Relaxed point defects in Cd4GeS6 (Cc)

Each is one defect in a periodic cell, named by the atoms that it adds and removes. Nearby atoms may have rearranged, and its site needn't be the most stable one. Unless it was free, the lattice is the bulk crystal's, which may come from another functional.

Ge in place of one S atom (Cd24Ge7S35, charge -2), loosely relaxed in r2SCAN:
66
Lattice="-6.2315 10.7481 -0.0004 -6.2315 -10.7481 -0.0004 -4.3131 0 11.737" pbc="T T T"
S -6.233 -5.345 0.023
S -6.238 8.994 0.002
S -3.303 -3.431 1.986
S -9.551 0.126 1.976
S -3.316 3.72 1.953
Cd -7.08 -6.371 2.186
S -9.347 -3.468 2.247
S -3.111 0.178 2.241
Cd -7.073 0.749 2.164
Cd -7.045 7.917 2.152
S -6.322 -8.872 2.271
S -6.272 -1.724 2.323
S -9.322 3.724 2.268
S -6.338 5.406 2.276
Ge -10.459 -5.235 2.891
Ge -4.16 -1.615 2.942
Ge -10.443 1.941 2.887
Cd -3.814 2.155 3.935
Cd -10.001 5.711 3.939
Cd -10.007 -1.501 3.95
S -6.24 -5.565 4.447
S -12.474 -2.027 4.386
S -6.272 1.592 4.44
S -10.308 -5.519 5.074
S -3.897 -1.832 5.12
S -10.294 1.681 5.064
S -8.437 -8.865 5.841
Cd -8.056 -4.342 5.814
S -8.266 -1.832 5.793
Cd -6.034 -0.596 5.807
Cd -8.053 2.818 5.846
S -8.359 5.334 5.841
Cd -6.116 6.622 5.845
Cd -12.36 2.999 5.866
Cd -14.054 -0.657 6.123
Ge -11.808 -0.04 7.533
S -5.536 -3.621 7.817
S -5.484 3.461 7.844
Cd -9.426 -0.85 7.928
Cd -9.309 6.263 8.025
Cd -9.249 -7.944 8.054
S -8.497 -5.432 8.139
S -8.461 1.665 8.118
S -5.174 -0.082 8.204
S -11.375 3.628 8.17
S -11.587 -3.832 8.256
S -8.599 8.7 8.319
Ge -6.39 -5.432 8.757
Ge -12.623 -1.894 8.768
Ge -6.38 1.661 8.763
Cd -12.191 1.308 9.671
Cd -5.962 -2.065 9.813
Cd -12.244 -5.747 9.873
S -8.45 -1.604 10.252
S -14.692 2.004 10.334
S -8.508 5.441 10.33
S -12.472 -1.753 11.024
S -6.275 1.948 10.956
S -12.509 5.59 10.953
Cd -14.569 -3.055 11.537
Cd -8.313 -6.571 11.623
Cd -8.37 0.576 11.588
Cd -10.255 -9.97 11.68
Cd -10.225 -2.81 11.693
S -10.617 1.789 11.718
Cd -10.331 4.29 11.697

Ge in place of one S atom (Cd24Ge7S35, charge -1, atomic moments summing to 0.5 μB), relaxed in r2SCAN:
66
Lattice="-6.2315 10.7481 -0.0004 -6.2315 -10.7481 -0.0004 -4.3131 0 11.737" pbc="T T T"
S -6.258 -5.323 0.024
S -6.223 9.003 0.031
S -3.287 -3.436 1.975
S -9.554 0.133 1.965
S -3.32 3.717 1.954
Cd -7.083 -6.365 2.187
S -3.107 0.154 2.229
Cd -7.073 0.775 2.158
Cd -7.049 7.983 2.216
S -6.335 -8.869 2.291
S -9.329 -3.46 2.266
S -6.298 -1.717 2.263
S -9.311 3.712 2.28
S -6.333 5.465 2.288
Ge -10.452 -5.234 2.895
Ge -4.194 -1.631 2.895
Ge -10.451 1.938 2.893
Cd -9.983 -1.477 3.943
Cd -3.769 2.118 3.925
Cd -9.991 5.705 3.928
S -6.246 1.604 4.432
S -6.227 -5.583 4.451
S -12.461 -1.976 4.496
S -10.293 -5.534 5.075
S -3.983 -1.901 5.076
S -10.288 1.638 5.071
Cd -8.038 -4.368 5.808
S -8.225 -1.857 5.753
Cd -6.028 -0.557 5.814
Cd -8.04 2.807 5.844
S -8.365 5.323 5.847
Cd -6.111 6.572 5.839
S -8.369 -8.95 5.858
Cd -12.321 3.003 5.86
Cd -14.231 -0.736 6.011
Ge -11.666 -0.02 7.692
S -5.516 -3.647 7.833
S -5.489 3.445 7.826
Cd -9.277 -0.916 7.885
Cd -9.256 -7.945 8.025
Cd -9.294 6.275 8.021
S -8.499 -5.442 8.128
S -8.457 1.638 8.107
S -5.178 -0.11 8.22
S -11.419 3.574 8.209
S -8.572 8.742 8.207
S -11.59 -3.867 8.256
Ge -12.62 -1.944 8.711
Ge -6.398 -5.448 8.77
Ge -6.375 1.646 8.759
Cd -12.323 1.418 9.757
Cd -12.263 -5.8 9.888
Cd -5.952 -2.108 9.852
S -8.439 -1.608 10.254
S -14.757 2.042 10.345
S -8.507 5.509 10.337
S -12.481 -1.648 10.943
S -6.295 1.973 10.949
S -12.52 5.601 10.961
Cd -14.53 -3.004 11.583
Cd -10.266 -2.792 11.641
Cd -8.387 0.589 11.574
Cd -10.301 -9.964 11.707
Cd -8.331 -6.531 11.655
S -10.623 1.823 11.709
Cd -10.326 4.334 11.703

Ge in place of one Cd atom (Cd23Ge7S36, charge +2), loosely relaxed in r2SCAN:
66
Lattice="-6.2315 10.7481 -0.0004 -6.2315 -10.7481 -0.0004 -4.3131 0 11.737" pbc="T T T"
S -6.227 1.749 0.015
S -6.206 8.987 0.003
Cd -5.475 4.127 0.141
S -9.581 0.105 1.904
S -9.53 3.742 2.003
S -3.291 3.736 1.984
S -3.317 -3.503 2.054
Cd -7.023 -6.391 2.174
Cd -7.097 0.683 2.169
S -6.329 5.455 2.179
Cd -7.097 7.971 2.171
S -6.417 -8.912 2.284
S -6.313 -1.794 2.254
S -3.088 0.117 2.282
S -9.3 -3.468 2.353
Ge -10.526 1.888 2.787
Ge -10.488 -5.22 2.921
Ge -4.215 -1.653 2.885
Cd -10.038 -1.439 3.936
Cd -3.796 2.095 3.945
Cd -10.162 6.179 4.347
S -6.296 -5.522 4.442
S -12.504 -1.965 4.44
S -6.27 1.581 4.399
S -10.258 1.758 4.964
S -10.377 -5.579 5.086
S -4.081 -1.912 5.099
Cd -8.164 -4.34 5.75
Cd -12.349 3.018 5.745
S -8.391 -1.82 5.85
Cd -6.176 -0.569 5.803
Cd -8.012 2.848 5.801
Cd -6.139 6.624 5.804
S -8.349 -8.992 5.854
S -8.364 5.359 5.913
Cd -8.018 9.983 5.897
S -5.529 3.436 7.774
Cd -9.288 -7.917 7.929
S -11.763 -0.122 7.861
S -5.479 -3.746 7.987
Cd -9.29 -0.837 8.01
S -8.559 -5.447 8.086
S -8.517 1.665 8.071
Cd -9.236 6.31 8.111
S -11.419 -3.678 8.178
S -5.205 -0.081 8.166
S -11.495 3.485 8.158
S -8.488 8.83 8.18
Ge -6.43 1.648 8.743
Ge -6.49 -5.548 8.761
Ge -12.615 -1.945 8.815
Cd -12.137 -5.699 9.712
Cd -5.913 -2.016 9.806
Cd -12.086 1.537 9.777
S -8.403 -1.651 10.269
S -14.699 2.192 10.42
S -8.335 5.555 10.363
S -6.311 1.98 10.924
S -12.392 -1.713 10.993
S -12.761 5.297 11.013
Ge -8.278 -6.678 11.635
Cd -8.305 0.503 11.627
Cd -10.387 -9.986 11.71
S -10.268 -5.545 11.659
Cd -14.498 -2.988 11.706
Cd -10.124 -2.884 11.687

Ge in place of one Cd atom (Cd23Ge7S36, charge +1, atomic moments summing to 0.7 μB), relaxed in r2SCAN:
66
Lattice="-6.2315 10.7481 -0.0004 -6.2315 -10.7481 -0.0004 -4.3131 0 11.737" pbc="T T T"
Cd -5.78 4.253 0.046
S -9.573 0.11 1.932
S -3.335 -3.498 2.011
S -3.316 3.725 1.971
S -9.378 3.72 2.07
S -6.353 -8.83 2.228
Cd -7.078 -6.31 2.166
Cd -7.097 0.767 2.154
Cd -7.107 7.952 2.168
S -9.313 -3.461 2.331
S -6.33 -1.719 2.257
S -3.06 0.117 2.311
S -6.338 5.448 2.264
Ge -10.475 1.933 2.806
Ge -10.469 -5.232 2.918
Ge -4.222 -1.65 2.865
Cd -10.029 -1.439 3.946
Cd -3.789 2.127 3.947
Cd -10.139 6.084 4.243
S -12.502 -1.978 4.432
S -6.266 1.596 4.416
S -6.299 -5.533 4.462
S -10.278 1.722 4.992
S -10.345 -5.561 5.096
S -4.098 -1.953 5.071
Cd -8.135 -4.365 5.844
Cd -6.171 -0.58 5.779
Cd -8.044 2.833 5.807
Cd -12.361 3.005 5.757
Cd -6.131 6.608 5.802
Cd -8.054 9.98 5.829
S -8.365 -8.996 5.863
S -8.387 -1.838 5.863
S -8.366 5.351 5.891
S -11.724 -0.147 7.795
S -5.479 3.448 7.827
Cd -9.247 -7.991 8.023
S -5.486 -3.765 7.951
Cd -9.257 -0.816 8.024
S -8.492 1.687 8.098
Cd -9.232 6.326 8.083
S -8.498 8.841 8.122
S -8.528 -5.49 8.168
S -11.463 -3.707 8.195
S -5.221 -0.111 8.151
S -11.477 3.436 8.16
Ge -6.395 1.65 8.749
Ge -12.627 -1.936 8.761
Ge -12.664 5.167 8.791
Cd -12.165 -5.72 9.81
Cd -5.938 -2.052 9.797
Cd -12.096 1.426 9.79
S -8.42 -1.623 10.294
S -14.608 1.965 10.353
S -8.407 5.546 10.352
S -12.489 -1.603 10.94
S -6.246 1.951 10.932
S -12.57 5.298 11.025
Ge -8.269 -6.683 11.628
Cd -10.281 -10.013 11.697
S -10.488 -5.329 11.728
Cd -14.513 -3.003 11.681
Cd -10.258 -2.786 11.66
Cd -8.26 0.54 11.654
S -10.501 1.768 11.735
S -10.541 8.964 11.735
